Relaxed structures: Cmcm NbB(001) on P63/mmc MnSb(10-11)

6 cells of NbB(001) on 3 of MnSb(10-11), with [5-10] along [1-10-1]; the film is strained by +0.4% and −3.1% in the plane and +0.6% along its normal. The learned potential PET-MAD placed the film on the substrate, for up to three pairs of terminations. DFT then relaxed up to 6 Å on each side of the interface, with the rest of the substrate held and the rest of the film rigid, and the same atoms of each slab alone.

The interface (48 B, 24 Mn, 48 Nb and 24 Sb atoms), relaxed in r2SCAN+rVV10:
144
Lattice="-6.187 -6.7804 0 6.187 -6.7804 0 0 0 38.4" pbc="T T F"
Sb -4.125 -5.048 7.524
Sb 0 -5.048 7.524
Sb 4.125 -5.048 7.524
Mn 0 -9.977 7.777
Mn -2.062 -3.196 7.777
Mn 2.062 -3.196 7.777
Sb -2.062 -8.125 8.03
Sb 2.062 -8.125 8.03
Sb 0 -1.344 8.03
Mn 0 -12.426 9.295
Mn -2.062 -5.646 9.295
Mn 2.062 -5.646 9.295
Sb 0 -9.947 10.56
Sb -2.062 -3.166 10.56
Sb 2.062 -3.166 10.56
Mn -2.062 -8.095 10.813
Mn 2.062 -8.095 10.813
Mn 0 -1.314 10.813
Sb -4.125 -6.243 11.066
Sb 0 -6.243 11.066
Sb 4.125 -6.243 11.066
Mn -2.062 -10.544 12.331
Mn 2.062 -10.544 12.331
Mn 0 -3.764 12.331
Sb 2.057 -8.029 13.544
Sb -2.102 -8.086 13.643
Sb -0.021 -1.217 13.562
Mn 4.092 -6.151 13.795
Mn -4.094 -6.218 13.936
Mn -0.022 -6.213 13.877
Sb 0.029 -11.165 14.062
Sb -2.065 -4.364 14.185
Sb 2.031 -4.35 14.157
Mn 0.04 -8.709 15.326
Mn 4.084 -8.586 15.306
Mn -4.265 -8.725 15.407
Sb 4.109 -5.943 16.489
Sb 0.237 -6.341 16.653
Mn -0.038 -11.013 16.808
Sb -4.024 -6.329 16.849
Sb 2.262 -9.699 17.073
Sb -0.25 -2.511 17.123
Sb -2.319 -9.286 17.344
Mn 1.837 -4.311 17.479
Mn -1.796 -4.833 17.578
Mn -0.088 -13.176 18.245
Mn 0.023 -8.5 18.195
Mn 2.774 -7.307 18.222
Nb 3.815 -4.947 19.446
Nb 0.722 -10.696 19.546
Nb -2.396 -7.187 19.471
Nb 0.667 -6.063 19.528
Nb -2.354 -2.741 19.532
Nb 0.723 -1.654 19.609
B -1.393 -9.557 19.666
B 1.627 -8.432 19.68
B 4.701 -7.318 19.659
B -4.591 -6.24 19.698
B -1.476 -5.048 19.717
B 1.659 -3.947 19.684
B -1.075 -10.557 21.13
Nb -3.238 -9.463 21.135
B 2.006 -9.422 21.134
Nb -0.179 -8.322 21.14
Nb 2.915 -7.196 21.146
B -1.108 -6.033 21.15
Nb -3.284 -4.948 21.148
B 2.019 -4.907 21.138
B -1.093 -1.515 21.142
Nb -0.191 -12.865 21.156
B -4.176 -7.178 21.153
Nb -0.171 -3.816 21.168
Nb 0.71 -10.637 22.738
Nb -2.382 -7.247 22.734
Nb 0.712 -6.114 22.735
Nb 3.813 -4.983 22.725
Nb -2.384 -2.724 22.738
Nb 0.711 -1.6 22.748
B -1.448 -9.571 22.761
B 1.64 -8.444 22.764
B 4.73 -7.319 22.767
B -4.549 -6.191 22.767
B -1.462 -5.053 22.768
B 1.647 -3.923 22.761
Nb -0.173 -12.858 24.338
B -1.097 -10.53 24.335
Nb -3.261 -9.466 24.334
B 1.994 -9.399 24.334
Nb -0.172 -8.335 24.334
Nb 2.92 -7.207 24.336
B -4.189 -7.14 24.338
B -1.098 -6.008 24.337
Nb -3.267 -4.946 24.339
B 2.001 -4.879 24.333
Nb -0.169 -3.815 24.34
B -1.1 -1.49 24.338
Nb 0.717 -10.639 25.925
B -1.454 -9.578 25.925
B 1.64 -8.448 25.925
B 4.733 -7.318 25.925
Nb -2.377 -7.249 25.925
B -4.547 -6.188 25.925
Nb 0.717 -6.119 25.925
B -1.454 -5.058 25.925
Nb 3.81 -4.989 25.925
B 1.64 -3.928 25.925
Nb -2.377 -2.729 25.925
Nb 0.717 -1.599 25.925
Nb -0.171 -12.853 27.526
B -1.094 -10.527 27.505
Nb -3.264 -9.463 27.526
B 2 -9.397 27.505
Nb -0.171 -8.333 27.526
Nb 2.923 -7.203 27.526
B -4.187 -7.137 27.505
B -1.094 -6.007 27.505
Nb -3.264 -4.943 27.526
B 2 -4.877 27.505
Nb -0.171 -3.813 27.526
B -1.094 -1.487 27.505
Nb 0.721 -10.649 29.144
B -1.46 -9.555 29.091
B 1.634 -8.425 29.091
Nb -2.372 -7.259 29.144
B 4.727 -7.295 29.091
B -4.553 -6.165 29.091
Nb 0.721 -6.129 29.144
B -1.46 -5.034 29.091
Nb 3.814 -4.999 29.144
B 1.634 -3.904 29.091
Nb -2.372 -2.739 29.144
Nb 0.721 -1.609 29.144
B -1.122 -10.456 30.588
B 1.972 -9.326 30.588
B -4.215 -7.066 30.588
B -1.122 -5.936 30.588
B 1.972 -4.806 30.588
B -1.122 -1.416 30.588
Nb -0.142 -12.915 30.68
Nb -3.236 -9.525 30.68
Nb -0.142 -8.395 30.68
Nb 2.951 -7.265 30.68
Nb -3.236 -5.005 30.68
Nb -0.142 -3.875 30.68

The strained slab of Cmcm NbB(001) alone (48 B and 48 Nb atoms), relaxed in r2SCAN+rVV10:
96
Lattice="-6.187 -6.7804 0 6.187 -6.7804 0 0 0 25.6" pbc="T T F"
Nb -0.17 -10.144 7.281
Nb 2.923 -9.014 7.281
Nb -3.263 -6.754 7.281
Nb -0.17 -5.624 7.281
Nb 2.924 -4.494 7.281
Nb -0.17 -1.104 7.281
B 0.8 -12.595 7.364
B -2.293 -9.204 7.364
B 0.8 -8.074 7.364
B 3.894 -6.944 7.364
B -2.293 -4.684 7.364
B 0.8 -3.554 7.364
Nb -1.043 -12.4 8.784
Nb 2.051 -11.27 8.784
Nb -4.136 -9.01 8.784
Nb -1.042 -7.88 8.784
Nb 2.051 -6.75 8.784
Nb -1.042 -3.36 8.784
B -1.95 -10.112 8.854
B 1.144 -8.982 8.854
B 4.237 -7.852 8.854
B -5.043 -6.722 8.854
B -1.95 -5.591 8.854
B 1.143 -4.462 8.854
B 0.777 -12.52 10.427
Nb -0.15 -10.188 10.411
B -2.317 -9.13 10.427
Nb 2.943 -9.058 10.411
B 0.777 -8 10.427
B 3.87 -6.869 10.427
Nb -3.244 -6.798 10.411
Nb -0.15 -5.668 10.411
B -2.317 -4.609 10.427
Nb 2.943 -4.538 10.411
B 0.777 -3.479 10.427
Nb -0.15 -1.147 10.411
Nb -1.032 -12.419 12.001
Nb 2.062 -11.289 12.001
B -1.957 -10.09 12.015
Nb -4.125 -9.029 12.001
B 1.137 -8.96 12.015
Nb -1.032 -7.899 12.001
B 4.23 -7.83 12.015
Nb 2.062 -6.769 12.001
B -5.05 -6.7 12.015
B -1.956 -5.57 12.015
B 1.137 -4.44 12.015
Nb -1.032 -3.378 12.001
B 0.781 -12.53 13.595
Nb -0.142 -10.201 13.595
B -2.312 -9.14 13.595
Nb 2.952 -9.072 13.595
B 0.781 -8.01 13.595
B 3.875 -6.88 13.595
Nb -3.235 -6.811 13.595
Nb -0.141 -5.681 13.595
B -2.312 -4.62 13.595
Nb 2.952 -4.551 13.595
B 0.781 -3.49 13.595
Nb -0.141 -1.161 13.595
Nb -1.029 -12.416 15.196
Nb 2.064 -11.286 15.196
B -1.952 -10.09 15.175
Nb -4.123 -9.025 15.196
B 1.142 -8.96 15.175
Nb -1.029 -7.895 15.196
B 4.235 -7.83 15.175
Nb 2.064 -6.765 15.196
B -5.045 -6.7 15.175
B -1.952 -5.57 15.175
B 1.142 -4.44 15.175
Nb -1.029 -3.375 15.196
B 0.776 -12.507 16.762
Nb -0.137 -10.212 16.815
B -2.318 -9.117 16.762
Nb 2.956 -9.082 16.815
B 0.776 -7.987 16.762
B 3.869 -6.857 16.762
Nb -3.231 -6.822 16.815
Nb -0.137 -5.692 16.815
B -2.318 -4.597 16.762
Nb 2.956 -4.561 16.815
B 0.776 -3.467 16.762
Nb -0.137 -1.171 16.815
B -1.98 -10.018 18.259
B 1.113 -8.888 18.259
B 4.207 -7.758 18.259
B -5.074 -6.628 18.259
B -1.98 -5.498 18.259
B 1.113 -4.368 18.259
Nb -1 -7.957 18.351
Nb 2.093 -6.827 18.351
Nb 5.186 -5.697 18.351
Nb -4.094 -4.567 18.351
Nb -1.001 -3.437 18.351
Nb 2.093 -2.307 18.351

The interface (48 B, 24 Mn, 48 Nb and 24 Sb atoms), relaxed in r2SCAN+rVV10:
144
Lattice="-6.187 -6.7804 0 6.187 -6.7804 0 0 0 38.4" pbc="T T F"
Mn -4.125 -7.527 7.208
Mn 0 -7.527 7.208
Mn 4.125 -7.527 7.208
Sb -4.125 -5.048 8.473
Sb 0 -5.048 8.473
Sb 4.125 -5.048 8.473
Mn 0 -9.977 8.726
Mn -2.062 -3.196 8.726
Mn 2.062 -3.196 8.726
Sb -2.062 -8.125 8.979
Sb 2.062 -8.125 8.979
Sb 0 -1.344 8.979
Mn 0 -12.426 10.244
Mn -2.062 -5.646 10.244
Mn 2.062 -5.646 10.244
Sb 0 -9.947 11.51
Sb -2.062 -3.166 11.51
Sb 2.062 -3.166 11.51
Mn -2.062 -8.095 11.763
Mn 2.062 -8.095 11.763
Mn 0 -1.314 11.763
Sb -4.125 -6.243 12.016
Sb 0 -6.243 12.016
Sb 4.125 -6.243 12.016
Mn -2.058 -10.546 13.27
Mn 2.057 -10.536 13.288
Mn -0.008 -3.738 13.285
Sb -2.052 -8.032 14.487
Sb 2.079 -8 14.495
Sb -0.066 -1.262 14.582
Mn -4.135 -6.219 14.797
Mn -0.014 -6.176 14.769
Mn 4.112 -6.175 14.898
Sb 2.051 -4.353 15.047
Sb -0.017 -11.158 15.077
Sb -2.055 -4.37 15.075
Mn 0.054 -8.688 16.179
Mn -4.15 -8.646 16.236
Mn 4.066 -8.67 16.375
Sb -0.022 -6.309 17.511
Sb -4.154 -6.247 17.62
Sb 1.966 -9.704 17.748
Mn 2.013 -4.15 17.785
Sb 3.715 -6.241 17.856
Mn -1.961 -4.395 17.933
Sb -1.867 -9.117 17.98
Sb -0.037 -2.536 18.19
Mn -0.194 -11.822 18.599
Nb 3.604 -8.497 19.909
Nb -5.59 -7.34 20.028
Nb -2.552 -6.293 19.973
Nb 0.529 -5.137 19.966
Nb 0.519 -9.585 20.074
B 4.625 -6.347 20.116
B -1.652 -4.124 20.121
Nb 3.646 -4.044 20.061
B 1.52 -3.004 20.125
B 1.458 -11.954 20.205
B -1.645 -8.585 20.223
B 1.469 -7.47 20.216
Nb -0.343 -11.869 21.632
Nb -3.474 -8.491 21.62
B 1.853 -8.451 21.648
Nb -0.338 -7.344 21.642
B 4.947 -7.336 21.582
B -4.338 -6.173 21.637
Nb 2.759 -6.244 21.613
B -1.263 -5.068 21.591
Nb -3.443 -3.959 21.607
B 1.829 -3.95 21.626
Nb -0.346 -2.841 21.589
B -1.281 -9.57 21.657
Nb 0.541 -9.656 23.224
B -1.635 -8.601 23.241
Nb 3.651 -8.53 23.201
Nb -2.551 -6.264 23.208
B 4.568 -6.343 23.232
B -4.715 -5.209 23.248
Nb 0.539 -5.141 23.208
B -1.622 -4.077 23.218
Nb 3.63 -4.016 23.223
B 1.46 -2.958 23.226
Nb 0.541 -0.621 23.212
B 1.477 -7.471 23.251
Nb -0.343 -11.882 24.811
B -1.27 -9.554 24.815
Nb -3.443 -8.492 24.808
B 1.832 -8.425 24.816
Nb -0.343 -7.361 24.812
B 4.92 -7.297 24.806
B -4.361 -6.163 24.813
Nb 2.753 -6.234 24.806
B -1.267 -5.036 24.805
Nb -3.432 -3.969 24.806
B 1.824 -3.907 24.81
Nb -0.341 -2.844 24.803
Nb 0.546 -9.663 26.399
B -1.625 -8.602 26.399
Nb 3.639 -8.533 26.399
B 1.469 -7.472 26.399
Nb -2.548 -6.273 26.399
B 4.562 -6.342 26.399
B -4.718 -5.212 26.399
Nb 0.546 -5.143 26.399
B -1.625 -4.082 26.399
Nb 3.639 -4.013 26.399
B 1.469 -2.952 26.399
Nb 0.546 -0.623 26.399
Nb -0.342 -11.877 28
B -1.264 -9.552 27.979
Nb -3.435 -8.487 28
B 1.829 -8.421 27.979
Nb -0.342 -7.357 28
B 4.923 -7.292 27.979
B -4.358 -6.161 27.979
Nb 2.752 -6.227 28
B -1.265 -5.031 27.979
Nb -3.435 -3.967 28
B 1.829 -3.901 27.979
Nb -0.342 -2.837 28
Nb 0.55 -9.674 29.619
B -1.631 -8.579 29.565
Nb 3.644 -8.543 29.619
B 1.463 -7.449 29.565
Nb -2.543 -6.283 29.619
B 4.556 -6.319 29.565
B -4.724 -5.189 29.565
Nb 0.55 -5.153 29.619
B -1.631 -4.059 29.565
Nb 3.644 -4.023 29.619
B 1.463 -2.929 29.565
Nb 0.55 -0.633 29.619
B -1.293 -9.48 31.063
B 1.801 -8.35 31.063
B 4.894 -7.22 31.063
B -4.386 -6.09 31.063
B -1.293 -4.96 31.063
B 1.801 -3.83 31.063
Nb -0.313 -11.94 31.154
Nb -3.407 -8.549 31.154
Nb -0.313 -7.419 31.154
Nb 2.78 -6.289 31.154
Nb -3.407 -4.029 31.154
Nb -0.313 -2.899 31.154
